Relaxed structures: Fm-3m TaC(100) on C2/m SrBi2O4(100)

8 cells of TaC(100) on 3 of SrBi2O4(100), with [001] along [010]; the film is strained by +1.6% and −2.6% in the plane and +0.4% along its normal. The learned potential PET-MAD placed the film on the substrate, for up to three pairs of terminations. DFT then relaxed up to 6 Å on each side of the interface, with the rest of the substrate held and the rest of the film rigid, and the same atoms of each slab alone.

The interface (24 Bi, 48 C, 48 O, 12 Sr and 48 Ta atoms), relaxed in r2SCAN+rVV10:
180
Lattice="4.3374 0 0 0 18.107 0 0 0 44.8" pbc="T T F"
Bi 2.169 3.102 7.216
Bi 2.169 9.137 7.216
Bi 2.169 15.173 7.216
O 0.003 3.734 7.514
O 0.003 9.77 7.514
O 0.003 15.806 7.514
O 2.171 5.21 7.56
Bi 4.337 5.894 7.641
O 2.171 11.246 7.56
Bi 4.337 11.93 7.641
O 2.171 17.282 7.56
Bi 4.337 17.965 7.641
O 2.171 2.382 9.11
O 2.171 8.418 9.11
O 2.171 14.454 9.11
O 0.001 5.843 9.655
O 0.001 11.879 9.655
O 0.001 17.914 9.655
Sr 0.001 3.428 10.274
Sr 0.001 9.464 10.274
Sr 0.001 15.499 10.274
Sr 2.17 0.557 10.796
Sr 2.17 6.593 10.796
Sr 2.17 12.628 10.796
O 2.169 4.189 11.424
O 2.169 10.224 11.424
O 2.169 16.26 11.424
O 0 1.597 11.964
O 0 7.633 11.964
O 0 13.669 11.964
Bi 2.169 4.112 13.439
Bi 2.169 10.148 13.439
Bi 2.169 16.184 13.439
O 2.169 0.244 13.591
O 0 4.797 13.585
O 2.169 6.28 13.591
O 0 10.832 13.585
O 2.169 12.316 13.591
O 0 16.868 13.585
Bi 0 0.891 13.878
Bi 0 6.927 13.878
Bi 0 12.962 13.878
Bi 0 3.786 16.767
Bi 0 9.822 16.767
Bi 0 15.857 16.767
O 2.169 4.433 17.053
O 0 5.916 17.059
O 2.169 10.468 17.053
O 0 11.952 17.059
O 2.169 16.504 17.053
O 0 17.987 17.059
Bi 2.169 0.565 17.206
Bi 2.169 6.6 17.206
Bi 2.169 12.636 17.206
O 0 3.08 18.681
O 0 9.115 18.681
O 0 15.151 18.681
O 2.168 0.417 19.209
O 2.168 6.556 19.214
O 2.169 12.529 19.214
Sr 2.168 4.163 19.875
Sr 2.168 10.118 19.864
Sr 2.167 16.162 19.897
Sr 4.337 7.309 20.325
Sr 0 13.235 20.34
Sr 4.336 1.213 20.356
O 4.337 10.742 20.913
O 4.336 5.009 21.099
O 0 16.99 21.262
O 2.167 2.231 21.39
O 2.168 14.34 21.517
O 2.167 8.175 21.621
O 2.167 11.404 22.735
Bi 4.337 10.746 22.921
O 4.337 12.904 22.94
Bi 4.335 4.677 23.107
O 2.166 5.425 23.141
O 4.335 1.103 23.152
Bi 2.168 13.45 23.326
Bi 4.336 17.074 23.32
Bi 2.167 1.886 23.42
Bi 2.167 7.519 23.584
O 4.335 6.705 24.077
O 2.166 17.801 24.054
C 4.334 4.287 26.231
C 2.166 2.014 26.275
C 2.166 6.545 26.3
Ta 4.335 6.553 26.327
C 4.334 8.829 26.28
C 2.166 11.079 26.256
C 4.334 13.342 26.271
C 2.166 15.593 26.273
Ta 2.166 17.843 26.292
C 4.334 17.862 26.27
Ta 4.335 2.029 26.449
Ta 2.166 4.284 26.442
Ta 2.166 8.854 26.459
Ta 4.334 11.093 26.462
Ta 2.166 13.335 26.46
Ta 4.334 15.575 26.456
C 4.334 2.026 28.523
C 2.166 4.283 28.52
C 4.334 6.551 28.52
C 2.166 8.82 28.547
C 4.334 11.077 28.538
C 4.334 15.602 28.536
C 2.166 17.862 28.509
Ta 4.334 17.864 28.545
Ta 2.166 1.991 28.559
Ta 4.334 4.31 28.555
Ta 2.166 6.555 28.55
Ta 4.334 8.799 28.573
Ta 2.166 11.082 28.585
C 2.166 13.342 28.556
Ta 4.334 13.337 28.583
Ta 2.166 15.623 28.569
Ta 4.334 2.025 30.734
Ta 2.166 4.279 30.735
Ta 4.334 6.551 30.743
Ta 4.334 15.606 30.75
Ta 2.166 17.867 30.741
C 2.166 2.019 30.799
C 4.334 4.288 30.795
C 2.166 6.545 30.801
Ta 2.166 8.808 30.751
C 4.334 8.81 30.804
C 2.166 11.076 30.808
Ta 4.334 11.068 30.752
C 4.334 13.341 30.81
Ta 2.166 13.353 30.752
C 2.166 15.608 30.802
C 4.334 17.869 30.797
Ta 2.165 2.022 33.018
C 4.334 2.022 33.018
C 2.165 4.285 33.018
Ta 4.334 4.285 33.018
Ta 2.165 6.549 33.018
C 4.334 6.549 33.018
C 2.165 8.812 33.018
Ta 4.334 8.812 33.018
Ta 2.165 11.076 33.018
C 4.334 11.076 33.018
C 2.165 13.339 33.018
Ta 4.334 13.339 33.018
Ta 2.165 15.602 33.018
C 4.334 15.602 33.018
C 2.165 17.866 33.018
Ta 4.334 17.866 33.018
Ta 4.333 2.025 35.192
Ta 2.165 4.288 35.192
Ta 4.333 6.551 35.192
Ta 2.165 8.815 35.192
Ta 4.333 11.078 35.192
Ta 2.165 13.341 35.192
Ta 4.333 15.605 35.192
Ta 2.165 17.868 35.192
C 2.163 2.024 35.269
C 4.332 4.288 35.269
C 2.163 6.551 35.269
C 4.332 8.815 35.269
C 2.163 11.078 35.269
C 4.332 13.341 35.269
C 2.163 15.605 35.269
C 4.332 17.868 35.269
Ta 2.168 2.028 37.33
Ta 4.337 4.292 37.33
Ta 2.168 6.555 37.33
Ta 4.337 8.819 37.33
Ta 2.168 11.082 37.33
Ta 4.337 13.345 37.33
Ta 2.168 15.609 37.33
Ta 4.337 17.872 37.33
C 4.337 2.027 37.56
C 2.168 4.29 37.56
C 4.337 6.554 37.56
C 2.168 8.817 37.56
C 4.337 11.08 37.56
C 2.168 13.344 37.56
C 4.337 15.607 37.56
C 2.168 17.871 37.56

The strained slab of Fm-3m TaC(100) alone (48 C and 48 Ta atoms), relaxed in r2SCAN+rVV10:
96
Lattice="4.3374 0 0 0 18.107 0 0 0 25.6" pbc="T T F"
C 2.163 2.002 7.139
C 4.332 4.265 7.139
C 2.163 6.529 7.139
C 4.332 8.792 7.139
C 2.163 11.056 7.139
C 4.332 13.319 7.139
C 2.163 15.582 7.139
C 4.332 17.846 7.139
Ta 4.332 2.002 7.336
Ta 2.163 4.266 7.336
Ta 4.332 6.529 7.336
Ta 2.163 8.792 7.336
Ta 4.332 11.056 7.336
Ta 2.163 13.319 7.336
Ta 4.332 15.582 7.336
Ta 2.163 17.846 7.336
C 4.332 2.002 9.42
C 2.163 4.266 9.42
C 4.332 6.529 9.42
C 2.163 8.792 9.42
C 4.332 11.056 9.42
C 2.163 13.319 9.42
C 4.332 15.582 9.42
C 2.163 17.846 9.42
Ta 2.163 2.002 9.463
Ta 4.332 4.265 9.463
Ta 2.163 6.529 9.463
Ta 4.332 8.792 9.463
Ta 2.163 11.056 9.463
Ta 4.332 13.319 9.463
Ta 2.163 15.582 9.463
Ta 4.332 17.846 9.463
Ta 4.332 2.003 11.636
Ta 2.163 4.266 11.636
Ta 4.332 6.529 11.636
Ta 2.163 8.793 11.636
Ta 4.332 11.056 11.636
Ta 2.163 13.32 11.636
Ta 4.332 15.583 11.636
Ta 2.163 17.846 11.636
C 2.163 2.002 11.696
C 4.332 4.266 11.696
C 2.163 6.529 11.696
C 4.332 8.793 11.696
C 2.163 11.056 11.696
C 4.332 13.319 11.696
C 2.163 15.583 11.696
C 4.332 17.846 11.696
Ta 2.163 2.002 13.913
C 4.332 2.002 13.913
C 2.163 4.265 13.913
Ta 4.332 4.265 13.913
Ta 2.163 6.529 13.913
C 4.332 6.529 13.913
C 2.163 8.792 13.913
Ta 4.332 8.792 13.913
Ta 2.163 11.055 13.913
C 4.332 11.055 13.913
C 2.163 13.319 13.913
Ta 4.332 13.319 13.913
Ta 2.163 15.582 13.913
C 4.332 15.582 13.913
C 2.163 17.846 13.913
Ta 4.332 17.846 13.913
Ta 4.331 2.004 16.087
Ta 2.162 4.268 16.087
Ta 4.331 6.531 16.087
Ta 2.162 8.794 16.087
Ta 4.331 11.058 16.087
Ta 2.162 13.321 16.087
Ta 4.331 15.585 16.087
Ta 2.162 17.848 16.087
C 2.16 2.004 16.164
C 4.329 4.268 16.164
C 2.16 6.531 16.164
C 4.329 8.794 16.164
C 2.16 11.058 16.164
C 4.329 13.321 16.164
C 2.16 15.584 16.164
C 4.329 17.848 16.164
Ta 2.166 2.008 18.225
Ta 4.334 4.271 18.225
Ta 2.166 6.535 18.225
Ta 4.334 8.798 18.225
Ta 2.166 11.062 18.225
Ta 4.334 13.325 18.225
Ta 2.166 15.588 18.225
Ta 4.334 17.852 18.225
C 4.334 2.007 18.455
C 2.166 4.27 18.455
C 4.334 6.534 18.455
C 2.166 8.797 18.455
C 4.334 11.06 18.455
C 2.166 13.324 18.455
C 4.334 15.587 18.455
C 2.166 17.85 18.455
